Relaxed structures from a DFT study of Ca on Ga's site at the antiphase boundary on (110) in GaP (F-43m); after sliding sideways from the ideal structure

They can include metastable forms, forms that only their symmetry keeps from distorting, and reference structures, such as a clean host or a free molecule. Many lattices were held, and may come from another functional. Learned potentials proposed many of the starting structures, and made any amorphous part.

A periodic cell with the fault and a point defect at one site (1 Ca, 107 Ga and 108 P atoms, charge -1), relaxed in r2SCAN:
216
Lattice="0 10.9329 0 -11.5961 0 0 0 0 34.8195" pbc="T T T"
Ga -5.798 2.909 0.947
P -7.718 4.28 0.917
P -3.878 4.28 0.917
P 0 4.295 0.939
Ga -5.798 8.437 0.943
P -7.741 9.783 0.936
P -3.855 9.783 0.936
P 0 9.775 0.873
Ga -9.664 2.928 0.97
Ga -1.932 2.928 0.97
Ga -9.666 8.403 0.957
Ga -1.93 8.403 0.958
Ga -0.001 0.171 2.816
Ga -7.688 5.68 2.813
Ga -3.91 5.68 2.813
Ga -7.738 0.204 2.88
Ga -3.86 0.204 2.88
P -9.669 1.574 2.924
P -5.799 1.563 2.904
P -1.929 1.575 2.924
Ga -0.001 5.676 2.861
P -9.63 6.996 2.865
P -1.968 6.996 2.865
P -5.799 7.087 2.874
P -0.001 9.55 4.533
P -7.68 4.374 4.749
P -3.92 4.374 4.749
Ga -9.604 3.044 4.829
Ga -1.995 3.046 4.828
P -0.001 4.329 4.788
Ga -9.639 8.357 4.816
Ga -1.96 8.357 4.816
P -7.745 9.782 4.801
P -3.854 9.781 4.801
Ga -5.8 2.943 4.851
Ga -5.8 8.44 4.852
Ca -0.01 0.363 6.513
Ga -7.715 0.09 6.829
Ga -3.89 0.089 6.829
P -5.803 1.474 6.765
P -9.366 1.751 6.786
P -2.245 1.756 6.787
Ga -7.721 5.548 6.81
Ga -3.881 5.547 6.81
Ga -0.003 5.557 6.812
P -9.653 6.95 6.777
P -1.949 6.95 6.777
P -5.801 6.983 6.774
Ga -0.004 9.429 8.561
P -5.802 2.575 8.687
P -9.623 2.667 8.745
P -1.98 2.668 8.746
Ga -7.702 4.046 8.7
Ga -3.902 4.047 8.7
Ga -0.003 4.02 8.667
P -9.657 8.006 8.721
P -1.946 8.005 8.721
P -5.802 8.071 8.7
Ga -7.761 9.454 8.66
Ga -3.842 9.454 8.66
Ga -9.686 1.127 10.6
Ga -5.802 1.125 10.602
Ga -1.917 1.127 10.6
Ga -9.642 6.579 10.619
Ga -5.802 6.646 10.643
Ga -1.961 6.578 10.62
P -0.003 10.677 10.635
P -7.693 5.257 10.718
P -3.91 5.258 10.719
P -0.003 5.251 10.683
P -7.742 10.711 10.665
P -3.862 10.712 10.665
P -9.667 2.515 12.549
P -1.936 2.515 12.549
P -9.67 7.993 12.547
P -1.932 7.992 12.547
P -5.801 2.495 12.559
Ga -7.723 3.869 12.601
Ga -3.88 3.869 12.601
Ga -0.003 3.881 12.585
P -5.801 8.021 12.575
Ga -7.745 9.365 12.589
Ga -3.857 9.365 12.589
Ga -0.003 9.376 12.577
Ga -5.801 1.143 14.498
Ga -9.671 1.16 14.493
Ga -1.93 1.16 14.493
P -7.733 5.256 14.517
P -3.868 5.256 14.517
P -0.002 5.258 14.51
Ga -9.666 6.626 14.482
Ga -5.8 6.624 14.491
Ga -1.935 6.626 14.482
P -7.741 10.725 14.521
P -3.86 10.726 14.521
P -0.002 10.724 14.525
P -9.666 2.527 16.439
P -5.799 2.523 16.437
P -1.933 2.527 16.439
Ga -7.731 3.893 16.435
Ga -3.867 3.892 16.435
Ga -0.001 3.896 16.431
P -9.666 7.986 16.436
P -5.799 7.989 16.439
P -1.932 7.986 16.436
Ga -7.735 9.354 16.433
Ga -3.863 9.354 16.433
Ga -0.001 9.358 16.437
Ga -9.664 1.159 18.371
Ga -5.798 1.157 18.371
Ga -1.932 1.158 18.371
P -7.73 5.259 18.363
P -3.866 5.259 18.363
P 0 5.259 18.361
Ga -9.663 6.624 18.372
Ga -5.798 6.625 18.374
Ga -1.933 6.624 18.372
P -7.732 10.725 18.359
P -3.865 10.725 18.359
P 0 10.725 18.364
P -9.663 2.524 20.32
P -5.797 2.522 20.32
P -1.932 2.524 20.32
Ga -7.73 3.89 20.278
Ga -3.865 3.89 20.278
Ga 0.001 3.89 20.277
P -9.663 7.99 20.32
P -5.797 7.992 20.321
P -1.932 7.991 20.32
Ga -7.731 9.358 20.277
Ga -3.864 9.358 20.277
Ga 0.001 9.357 20.278
P -11.594 5.246 22.199
P -7.728 5.247 22.2
P -3.864 5.247 22.2
Ga -9.661 6.606 22.25
Ga -1.931 6.606 22.25
P -11.594 10.713 22.2
P -7.729 10.713 22.2
P -3.863 10.713 22.2
Ga -9.661 1.14 22.251
Ga -5.796 1.139 22.251
Ga -1.931 1.14 22.251
Ga -5.796 6.607 22.251
P -9.661 2.591 24.169
P -5.796 2.59 24.169
P -1.931 2.591 24.169
Ga -11.594 4.009 24.208
Ga -7.728 4.009 24.208
Ga -3.864 4.009 24.208
P -9.661 8.056 24.169
P -5.796 8.057 24.169
P -1.93 8.056 24.168
Ga -11.594 9.474 24.206
Ga -7.729 9.475 24.209
Ga -3.863 9.475 24.209
Ga -11.593 0.086 26.047
Ga -7.728 0.085 26.054
Ga -3.862 0.085 26.054
P -9.661 1.504 26.092
P -5.795 1.502 26.092
P -1.93 1.503 26.092
Ga -11.593 5.551 26.054
Ga -7.727 5.551 26.053
Ga -3.863 5.551 26.053
P -9.66 6.969 26.092
P -5.795 6.971 26.093
P -1.93 6.969 26.092
Ga -9.659 2.953 28.012
Ga -5.795 2.951 28.011
Ga -1.93 2.953 28.012
Ga -9.66 8.42 28.01
Ga -5.795 8.422 28.012
Ga -1.93 8.42 28.01
P -11.593 4.312 28.063
P -7.726 4.312 28.061
P -3.864 4.312 28.061
P -11.593 9.78 28.052
P -7.728 9.781 28.063
P -3.862 9.781 28.063
P -9.66 1.571 29.944
P -5.795 1.568 29.943
P -1.93 1.571 29.944
P -9.66 7.034 29.939
P -5.795 7.038 29.942
P -1.931 7.034 29.939
Ga -11.593 0.204 29.971
Ga -7.729 0.202 29.989
Ga -3.861 0.202 29.989
Ga -11.594 5.669 29.986
Ga -7.727 5.67 29.983
Ga -3.864 5.669 29.983
Ga -9.661 2.941 31.893
Ga -5.796 2.934 31.891
Ga -1.932 2.941 31.893
P -11.594 4.305 31.906
P -7.726 4.303 31.9
P -3.866 4.303 31.9
Ga -9.662 8.396 31.889
Ga -5.796 8.401 31.893
Ga -1.931 8.396 31.889
P -11.594 9.762 31.876
P -7.732 9.765 31.905
P -3.861 9.764 31.905
Ga -7.739 0.203 33.831
Ga -3.855 0.203 33.831
Ga 0.001 0.203 33.79
P -9.665 1.575 33.826
P -5.797 1.555 33.818
P -1.929 1.575 33.826
Ga -11.595 5.666 33.84
Ga -7.727 5.666 33.832
Ga -3.866 5.667 33.832
P -9.661 7.034 33.828
P -5.797 7.041 33.832
P -1.932 7.034 33.828

A periodic cell with the fault and a point defect at one site (1 Ca, 107 Ga and 108 P atoms, charge -1), relaxed in r2SCAN:
216
Lattice="0 10.9329 0 -11.5961 0 0 0 0 34.8195" pbc="T T T"
P -7.732 4.279 0.932
P -3.869 4.279 0.932
P -0.002 4.281 0.932
Ga -9.672 8.39 0.946
Ga -1.929 8.39 0.946
P -7.735 9.754 0.936
P -3.866 9.754 0.936
Ga -9.669 2.913 0.973
Ga -5.801 2.916 0.952
Ga -1.932 2.913 0.973
Ga -5.801 8.39 0.962
P -0.003 9.763 0.961
Ga -7.74 0.192 2.867
Ga -3.862 0.192 2.866
Ga -0.003 0.161 2.936
P -9.674 1.55 2.914
P -5.801 1.55 2.888
P -1.928 1.55 2.914
Ga -3.872 5.65 2.856
Ga -0.003 5.643 2.863
Ga -7.73 5.65 2.856
P -9.661 7.004 2.86
P -5.801 7.026 2.903
P -1.941 7.003 2.86
Ga -5.801 2.953 4.816
P -7.739 4.289 4.767
P -3.863 4.289 4.768
P -0.003 4.284 4.781
Ga -9.695 8.409 4.771
Ga -5.801 8.444 4.83
Ga -1.908 8.409 4.771
P -7.748 9.776 4.784
P -3.854 9.777 4.784
Ga -9.67 2.909 4.879
Ga -1.932 2.91 4.878
P -0.003 9.757 4.856
P -5.802 1.527 6.735
P -9.643 6.943 6.67
P -1.959 6.943 6.671
P -5.801 6.986 6.738
Ga -7.737 0.149 6.773
Ga -3.867 0.149 6.773
P -9.692 1.481 6.792
P -1.912 1.482 6.792
Ga -7.716 5.547 6.765
Ga -3.887 5.547 6.765
Ga -0.003 5.548 6.779
Ca -0.005 10.474 7.563
Ga -7.714 4.049 8.644
Ga -3.89 4.049 8.644
Ga -0.003 4.005 8.636
P -9.594 8.061 8.561
P -2.009 8.061 8.561
Ga -7.691 9.513 8.596
Ga -3.912 9.513 8.596
P -9.627 2.644 8.662
P -5.802 2.606 8.668
P -1.976 2.645 8.663
P -5.801 8.062 8.671
Ga -0.003 8.466 9.909
Ga -5.802 1.146 10.582
Ga -9.633 1.223 10.589
Ga -1.97 1.223 10.589
P -0.004 5.241 10.648
Ga -9.666 6.628 10.585
Ga -5.802 6.631 10.602
Ga -1.937 6.629 10.585
P -7.741 10.727 10.64
P -3.862 10.727 10.641
P -0.003 10.852 10.597
P -7.718 5.27 10.664
P -3.885 5.27 10.664
P -5.802 2.532 12.533
P -9.661 8.021 12.545
P -5.802 8.022 12.537
P -1.943 8.021 12.545
Ga -0.004 9.417 12.55
P -9.652 2.556 12.557
P -1.952 2.556 12.557
Ga -7.72 3.916 12.579
Ga -3.884 3.916 12.579
Ga -0.004 3.901 12.57
Ga -7.735 9.382 12.575
Ga -3.869 9.383 12.575
Ga -9.663 1.185 14.486
Ga -5.803 1.18 14.48
Ga -1.942 1.185 14.486
P -7.73 5.286 14.505
P -3.874 5.286 14.505
P -0.004 5.288 14.493
Ga -9.662 6.656 14.482
Ga -5.802 6.656 14.478
Ga -1.943 6.656 14.482
P -7.734 10.748 14.504
P -3.87 10.749 14.504
P -0.004 10.761 14.508
P -5.802 2.546 16.428
P -9.667 2.55 16.43
P -1.937 2.55 16.43
Ga -7.733 3.916 16.422
Ga -3.871 3.916 16.422
Ga -0.004 3.92 16.414
P -9.67 8.012 16.434
P -5.802 8.014 16.429
P -1.934 8.012 16.434
Ga -7.736 9.379 16.421
Ga -3.868 9.379 16.421
Ga -0.004 9.383 16.421
Ga -9.668 1.179 18.364
Ga -5.802 1.176 18.362
Ga -1.936 1.179 18.364
P -7.735 5.279 18.354
P -3.869 5.279 18.353
P -0.004 5.276 18.352
Ga -9.669 6.644 18.367
Ga -5.802 6.644 18.364
Ga -1.935 6.644 18.367
P -7.736 10.744 18.352
P -3.868 10.744 18.352
P -0.004 10.744 18.353
P -9.666 2.538 20.315
P -5.8 2.538 20.313
P -1.935 2.538 20.315
Ga -7.733 3.906 20.269
Ga -3.868 3.906 20.269
Ga -0.002 3.905 20.269
P -9.666 8.005 20.317
P -5.801 8.006 20.314
P -1.935 8.005 20.317
Ga -7.734 9.373 20.269
Ga -3.868 9.373 20.269
Ga -0.002 9.373 20.271
Ga -9.665 1.151 22.247
Ga -5.799 1.151 22.245
Ga -1.934 1.151 22.247
P -7.732 5.257 22.196
P -3.867 5.257 22.196
P -0.001 5.256 22.195
Ga -9.665 6.617 22.247
Ga -5.799 6.617 22.245
Ga -1.934 6.617 22.247
P -7.732 10.724 22.196
P -3.867 10.724 22.196
P -0.001 10.724 22.197
P -9.664 2.596 24.169
P -5.799 2.596 24.167
P -1.933 2.596 24.169
Ga -7.731 4.016 24.206
Ga -3.866 4.016 24.206
Ga -0.001 4.015 24.205
P -9.664 8.062 24.168
P -5.799 8.062 24.168
P -1.933 8.062 24.168
Ga -7.731 9.482 24.205
Ga -3.866 9.482 24.205
Ga 0 9.482 24.207
Ga -7.731 0.087 26.053
Ga -3.866 0.087 26.053
Ga -0.001 0.087 26.056
P -9.664 1.506 26.092
P -5.799 1.506 26.09
P -1.934 1.506 26.092
Ga -7.732 5.553 26.054
Ga -3.866 5.553 26.054
Ga -0.001 5.553 26.053
P -9.664 6.973 26.091
P -5.799 6.973 26.091
P -1.933 6.973 26.091
Ga -9.664 2.951 28.015
Ga -5.799 2.951 28.012
Ga -1.934 2.951 28.015
Ga -9.665 8.419 28.012
Ga -5.799 8.418 28.014
Ga -1.933 8.419 28.012
P -7.732 4.312 28.063
P -3.866 4.312 28.063
P -0.001 4.311 28.062
P -7.732 9.779 28.063
P -3.866 9.779 28.063
P -0.001 9.78 28.066
P -9.665 1.565 29.948
P -5.8 1.565 29.943
P -1.935 1.565 29.948
P -9.666 7.031 29.941
P -5.8 7.031 29.946
P -1.934 7.03 29.941
Ga -7.732 0.197 29.99
Ga -3.867 0.197 29.991
Ga -0.002 0.198 29.996
Ga -7.733 5.664 29.99
Ga -3.867 5.664 29.99
Ga -0.002 5.662 29.989
Ga -9.666 2.925 31.901
Ga -5.801 2.927 31.894
Ga -1.935 2.925 31.901
P -7.733 4.293 31.907
P -3.867 4.293 31.906
P -0.002 4.291 31.906
Ga -9.667 8.393 31.89
Ga -5.8 8.392 31.898
Ga -1.933 8.393 31.89
P -7.733 9.758 31.906
P -3.867 9.758 31.906
P -0.002 9.762 31.914
Ga -7.734 0.188 33.838
Ga -3.867 0.188 33.838
P -9.666 1.557 33.836
P -5.8 1.553 33.824
P -1.935 1.557 33.836
Ga -7.735 5.656 33.839
Ga -3.866 5.655 33.839
Ga -0.002 5.655 33.837
P -9.667 7.024 33.82
P -5.8 7.023 33.834
P -1.934 7.024 33.82
Ga -0.002 0.188 33.855

A periodic cell with the fault and a point defect at one site (1 Ca, 107 Ga and 108 P atoms, charge -1), relaxed in r2SCAN:
216
Lattice="0 10.9329 0 -11.5961 0 0 0 0 34.8195" pbc="T T T"
Ga -9.662 2.937 0.882
P -11.592 4.323 0.928
P -7.732 4.322 0.928
P -3.864 4.314 0.937
Ga -9.662 8.417 0.939
Ga -5.761 8.425 0.906
Ga -1.969 8.426 0.906
P -7.704 9.744 0.885
P -0.025 9.744 0.885
P -3.865 9.823 0.907
Ga -5.803 2.953 0.961
Ga -1.925 2.953 0.961
P -9.663 1.461 2.667
Ga -11.594 0.179 2.799
Ga -7.734 0.179 2.8
Ga -7.693 5.742 2.831
Ga -0.039 5.744 2.83
Ga -3.865 0.232 2.863
P -5.812 1.578 2.899
P -1.92 1.579 2.899
Ga -3.865 5.697 2.863
P -9.664 7.065 2.883
P -5.769 7.103 2.859
P -1.962 7.105 2.858
Ga -5.801 3.007 4.824
Ga -1.938 3.007 4.824
P -3.87 4.321 4.777
P -7.581 4.482 4.755
P -0.166 4.491 4.757
Ga -9.664 8.429 4.839
Ga -5.805 8.438 4.842
Ga -1.926 8.438 4.842
P -11.589 9.802 4.78
P -7.739 9.801 4.781
P -3.866 9.797 4.79
Ca -9.676 2.843 4.968
Ga -3.867 0.109 6.799
P -5.806 1.52 6.752
P -1.928 1.52 6.753
Ga -7.708 5.571 6.796
Ga -3.866 5.555 6.792
Ga -0.026 5.574 6.799
P -9.664 6.971 6.766
P -5.789 6.991 6.798
P -1.945 6.992 6.8
Ga -7.667 0.011 6.858
Ga -0.067 0.01 6.858
P -9.666 1.25 7.116
Ga -11.578 3.994 8.643
Ga -7.753 3.994 8.642
Ga -3.868 4.002 8.64
P -5.804 2.588 8.689
P -1.93 2.589 8.69
P -5.749 8.032 8.742
P -1.986 8.033 8.743
P -9.665 8.061 8.69
Ga -7.679 9.415 8.684
Ga -0.056 9.415 8.684
Ga -3.868 9.5 8.666
P -9.665 2.553 8.839
Ga -5.807 1.138 10.609
Ga -1.927 1.138 10.609
Ga -9.665 6.602 10.601
Ga -5.783 6.571 10.629
Ga -1.952 6.571 10.63
Ga -9.665 1.142 10.717
P -7.734 5.236 10.666
P -3.867 5.201 10.684
P -0.001 5.237 10.667
P -7.734 10.705 10.676
P -3.867 10.727 10.682
P 0 10.705 10.677
P -9.665 7.983 12.548
P -9.666 2.525 12.634
P -5.808 2.513 12.558
P -1.926 2.513 12.558
Ga -7.734 3.889 12.594
Ga -3.867 3.861 12.601
Ga -0.001 3.89 12.594
P -5.795 7.978 12.556
P -1.938 7.979 12.557
Ga -7.728 9.346 12.587
Ga -0.005 9.347 12.587
Ga -3.867 9.351 12.586
Ga -9.665 1.147 14.54
Ga -5.804 1.147 14.494
Ga -1.929 1.147 14.494
P -3.867 5.248 14.515
P -7.73 5.259 14.518
P -0.004 5.259 14.518
Ga -9.665 6.622 14.489
Ga -5.796 6.62 14.497
Ga -1.938 6.62 14.497
P -7.733 10.712 14.52
P -3.867 10.72 14.513
P 0 10.712 14.52
P -5.8 2.518 16.436
P -1.933 2.518 16.436
Ga -7.731 3.889 16.435
Ga -3.867 3.884 16.434
Ga -0.002 3.888 16.435
P -9.665 7.984 16.437
P -5.796 7.985 16.441
P -1.937 7.985 16.441
Ga -7.731 9.349 16.437
Ga -0.003 9.349 16.437
Ga -3.867 9.356 16.434
P -9.665 2.522 16.466
Ga -9.665 1.154 18.391
Ga -5.801 1.155 18.373
Ga -1.933 1.154 18.373
P -7.731 5.256 18.36
P -3.867 5.253 18.359
P -0.003 5.256 18.36
Ga -9.665 6.62 18.372
Ga -5.798 6.62 18.375
Ga -1.936 6.62 18.375
P -7.733 10.721 18.36
P -3.867 10.724 18.358
P -0.002 10.721 18.36
P -9.664 2.524 20.327
P -5.8 2.521 20.317
P -1.933 2.521 20.317
Ga -7.731 3.888 20.277
Ga -3.866 3.886 20.277
Ga -0.002 3.888 20.277
P -9.664 7.987 20.316
P -5.798 7.988 20.318
P -1.935 7.988 20.318
Ga -7.731 9.353 20.276
Ga -3.866 9.355 20.275
Ga -0.002 9.352 20.276
Ga -5.799 1.138 22.249
Ga -1.932 1.138 22.249
P -7.73 5.247 22.195
P -3.866 5.245 22.195
P -0.001 5.247 22.195
Ga -9.664 6.605 22.249
Ga -5.797 6.605 22.25
Ga -1.934 6.605 22.25
P -7.731 10.711 22.195
P -3.866 10.713 22.195
P 0 10.711 22.195
Ga -9.664 1.137 22.252
P -9.662 2.591 24.159
P -5.797 2.59 24.163
P -1.931 2.59 24.163
Ga -7.729 4.009 24.204
Ga -3.864 4.007 24.205
Ga 0.001 4.009 24.204
P -9.662 8.057 24.163
P -5.796 8.057 24.163
P -1.933 8.057 24.163
Ga -7.729 9.475 24.205
Ga -3.864 9.476 24.205
Ga 0.001 9.474 24.205
Ga -11.595 0.087 26.047
Ga -7.729 0.087 26.047
Ga -3.864 0.088 26.048
Ga -7.728 5.554 26.047
Ga -3.864 5.551 26.048
Ga 0.001 5.553 26.047
P -9.662 1.505 26.08
P -5.797 1.505 26.086
P -1.931 1.505 26.086
P -9.662 6.97 26.085
P -5.795 6.97 26.084
P -1.932 6.97 26.085
Ga -9.66 2.96 27.99
Ga -5.796 2.957 28.006
Ga -1.929 2.957 28.006
Ga -9.661 8.423 28.003
Ga -5.793 8.423 28.002
Ga -1.932 8.424 28.002
P -11.593 4.319 28.054
P -7.727 4.319 28.054
P -3.862 4.315 28.056
P -11.594 9.781 28.051
P -7.727 9.78 28.051
P -3.862 9.785 28.054
P -9.66 1.57 29.905
P -5.797 1.573 29.934
P -1.927 1.573 29.934
P -9.66 7.045 29.934
P -5.792 7.044 29.931
P -1.932 7.044 29.93
Ga -11.593 0.206 29.973
Ga -7.727 0.205 29.974
Ga -3.862 0.211 29.978
Ga -11.594 5.681 29.976
Ga -7.726 5.682 29.976
Ga -3.862 5.675 29.979
Ga -9.66 2.945 31.838
Ga -5.802 2.946 31.879
Ga -1.923 2.947 31.879
P -11.59 4.314 31.887
P -7.73 4.314 31.887
P -3.862 4.299 31.888
Ga -9.66 8.411 31.886
Ga -5.79 8.412 31.879
Ga -1.933 8.412 31.879
P -11.595 9.775 31.891
P -7.725 9.775 31.891
P -3.862 9.784 31.897
Ga -11.592 0.219 33.817
Ga -7.73 0.218 33.817
Ga -3.863 0.244 33.813
P -9.661 1.587 33.753
P -5.803 1.595 33.82
P -1.923 1.596 33.819
Ga -7.724 5.676 33.825
Ga -3.862 5.658 33.819
Ga -0.001 5.676 33.825
P -9.66 7.04 33.816
P -5.782 7.033 33.802
P -1.943 7.034 33.801

A periodic cell with the fault and a point defect at one site (1 Ca, 107 Ga and 108 P atoms, charge -1), relaxed in r2SCAN:
216
Lattice="0 10.9329 0 -11.5961 0 0 0 0 34.8195" pbc="T T T"
P -11.594 9.588 0.684
Ga -9.621 2.995 0.947
Ga -1.968 2.994 0.948
P -11.593 4.318 0.931
P -7.695 4.352 0.905
P -3.895 4.351 0.905
Ga -9.645 8.357 0.899
Ga -1.946 8.356 0.899
P -7.742 9.779 0.942
P -3.849 9.779 0.942
Ga -5.795 2.944 0.963
Ga -5.796 8.435 0.953
Ca -11.588 0.155 2.875
Ga -7.722 0.244 2.866
Ga -3.866 0.244 2.866
P -5.794 1.569 2.907
P -9.474 1.757 2.91
P -2.111 1.754 2.909
Ga -11.594 5.68 2.863
Ga -7.723 5.69 2.859
Ga -3.868 5.69 2.858
P -9.658 7.044 2.897
P -1.933 7.044 2.897
P -5.795 7.066 2.898
Ga -5.796 2.967 4.838
P -11.594 4.328 4.793
P -7.69 4.379 4.822
P -3.901 4.378 4.821
Ga -5.795 8.45 4.84
P -7.745 9.783 4.784
P -3.846 9.782 4.784
Ga -9.61 3.024 4.854
Ga -1.98 3.023 4.853
Ga -9.641 8.356 4.899
Ga -1.95 8.356 4.899
P -11.594 9.578 5.054
Ga -7.738 0.089 6.791
Ga -3.854 0.088 6.791
P -9.66 1.52 6.759
P -5.796 1.498 6.762
P -1.932 1.52 6.759
Ga -11.594 5.547 6.807
Ga -7.675 5.552 6.85
Ga -3.916 5.551 6.849
P -9.623 6.915 6.815
P -1.968 6.915 6.815
P -5.796 7.012 6.795
Ga -11.594 0.098 6.877
Ga -11.594 3.999 8.647
P -9.656 2.586 8.697
P -5.796 2.552 8.707
P -1.936 2.586 8.696
Ga -7.708 3.984 8.664
Ga -3.884 3.984 8.664
P -9.662 8.059 8.702
P -5.797 8.087 8.717
P -1.931 8.059 8.702
Ga -11.594 9.496 8.704
Ga -7.737 9.488 8.652
Ga -3.856 9.487 8.651
Ga -9.665 1.139 10.614
Ga -5.797 1.117 10.618
Ga -1.929 1.139 10.613
Ga -9.663 6.607 10.61
Ga -5.797 6.609 10.61
Ga -1.931 6.607 10.61
P -11.595 5.245 10.663
P -7.728 5.246 10.669
P -3.866 5.246 10.668
P -11.595 10.711 10.72
P -7.737 10.709 10.676
P -3.856 10.708 10.676
P -5.797 2.522 12.547
P -9.662 2.527 12.551
P -1.932 2.527 12.551
Ga -7.729 3.891 12.585
Ga -3.865 3.891 12.585
Ga 0.001 3.893 12.582
P -9.663 7.982 12.558
P -5.797 7.988 12.553
P -1.93 7.983 12.558
Ga -7.733 9.35 12.588
Ga -3.86 9.35 12.588
Ga -11.595 9.35 12.619
Ga -9.662 1.158 14.489
Ga -5.797 1.157 14.486
Ga -1.932 1.159 14.489
P -7.728 5.256 14.513
P -3.866 5.256 14.512
P 0.001 5.256 14.512
Ga -9.661 6.619 14.494
Ga -5.797 6.623 14.491
Ga -1.932 6.619 14.494
P -7.73 10.724 14.509
P -3.864 10.725 14.509
P 0.001 10.727 14.53
P -9.662 2.523 16.433
P -5.797 2.521 16.432
P -1.933 2.523 16.433
Ga -7.729 3.889 16.431
Ga -3.866 3.889 16.43
Ga 0.001 3.889 16.429
P -9.662 7.989 16.434
P -5.797 7.991 16.432
P -1.932 7.989 16.434
Ga -7.73 9.357 16.429
Ga -3.864 9.358 16.429
Ga 0.001 9.356 16.441
Ga -9.662 1.157 18.37
Ga -5.798 1.155 18.369
Ga -1.932 1.157 18.37
P -7.729 5.257 18.354
P -3.866 5.257 18.353
P 0.001 5.257 18.353
Ga -9.662 6.622 18.37
Ga -5.797 6.624 18.369
Ga -1.933 6.622 18.369
P -7.73 10.723 18.354
P -3.864 10.724 18.354
P 0.001 10.725 18.359
P -9.662 2.523 20.312
P -5.797 2.521 20.312
P -1.932 2.523 20.312
Ga -7.729 3.888 20.272
Ga -3.866 3.888 20.272
Ga 0.001 3.888 20.272
P -9.663 7.988 20.312
P -5.797 7.989 20.312
P -1.932 7.988 20.312
Ga -7.73 9.354 20.272
Ga -3.864 9.354 20.272
Ga 0.001 9.353 20.272
Ga -9.663 1.138 22.245
Ga -5.798 1.136 22.245
Ga -1.933 1.138 22.245
P -7.729 5.244 22.19
P -3.866 5.245 22.19
P 0 5.244 22.191
Ga -9.663 6.603 22.245
Ga -5.798 6.605 22.246
Ga -1.933 6.603 22.245
P -7.731 10.711 22.191
P -3.865 10.711 22.191
P 0 10.712 22.186
P -9.662 2.589 24.159
P -5.797 2.585 24.159
P -1.933 2.589 24.159
Ga -7.728 4.005 24.201
Ga -3.867 4.005 24.201
Ga 0.001 4.006 24.202
P -9.663 8.054 24.158
P -5.798 8.056 24.159
P -1.932 8.054 24.158
Ga -7.731 9.474 24.203
Ga -3.864 9.474 24.203
Ga 0.001 9.473 24.193
Ga -7.732 0.083 26.049
Ga -3.864 0.083 26.049
Ga 0.001 0.086 26.03
Ga -7.728 5.549 26.044
Ga -3.867 5.549 26.044
Ga 0 5.549 26.046
P -9.663 1.503 26.082
P -5.798 1.499 26.083
P -1.932 1.503 26.082
P -9.662 6.964 26.079
P -5.798 6.969 26.082
P -1.933 6.964 26.079
Ga -9.662 2.957 28.004
Ga -5.798 2.95 28.004
Ga -1.934 2.957 28.004
P -7.728 4.314 28.05
P -3.868 4.314 28.05
Ga -9.663 8.413 28
Ga -5.798 8.418 28.005
Ga -1.932 8.413 28
P 0.001 9.773 28.024
P 0 4.315 28.054
P -7.733 9.775 28.053
P -3.863 9.775 28.053
Ga 0.001 0.204 29.934
P -9.664 1.573 29.929
P -5.797 1.554 29.924
P -1.93 1.573 29.929
P -9.661 7.034 29.931
P -5.797 7.041 29.937
P -1.934 7.034 29.931
Ga -7.737 0.203 29.976
Ga -3.857 0.203 29.976
Ga -7.727 5.668 29.977
Ga -3.868 5.668 29.977
Ga 0.001 5.669 29.984
P -11.595 9.775 31.833
Ga -9.662 2.931 31.891
Ga -5.797 2.911 31.876
Ga -1.931 2.931 31.891
P -11.595 4.297 31.897
P -7.716 4.283 31.88
P -3.877 4.283 31.879
Ga -9.664 8.406 31.88
Ga -5.797 8.43 31.875
Ga -1.93 8.407 31.88
P -7.736 9.782 31.899
P -3.857 9.782 31.899
Ga -11.594 0.185 33.771
Ga -7.736 0.211 33.839
Ga -3.856 0.211 33.839
P -9.666 1.58 33.834
P -5.796 1.571 33.832
P -1.925 1.58 33.834
Ga -11.594 5.673 33.825
Ga -7.69 5.672 33.787
Ga -3.902 5.672 33.787
P -9.629 6.995 33.782
P -1.964 6.995 33.782
P -5.796 7.078 33.805
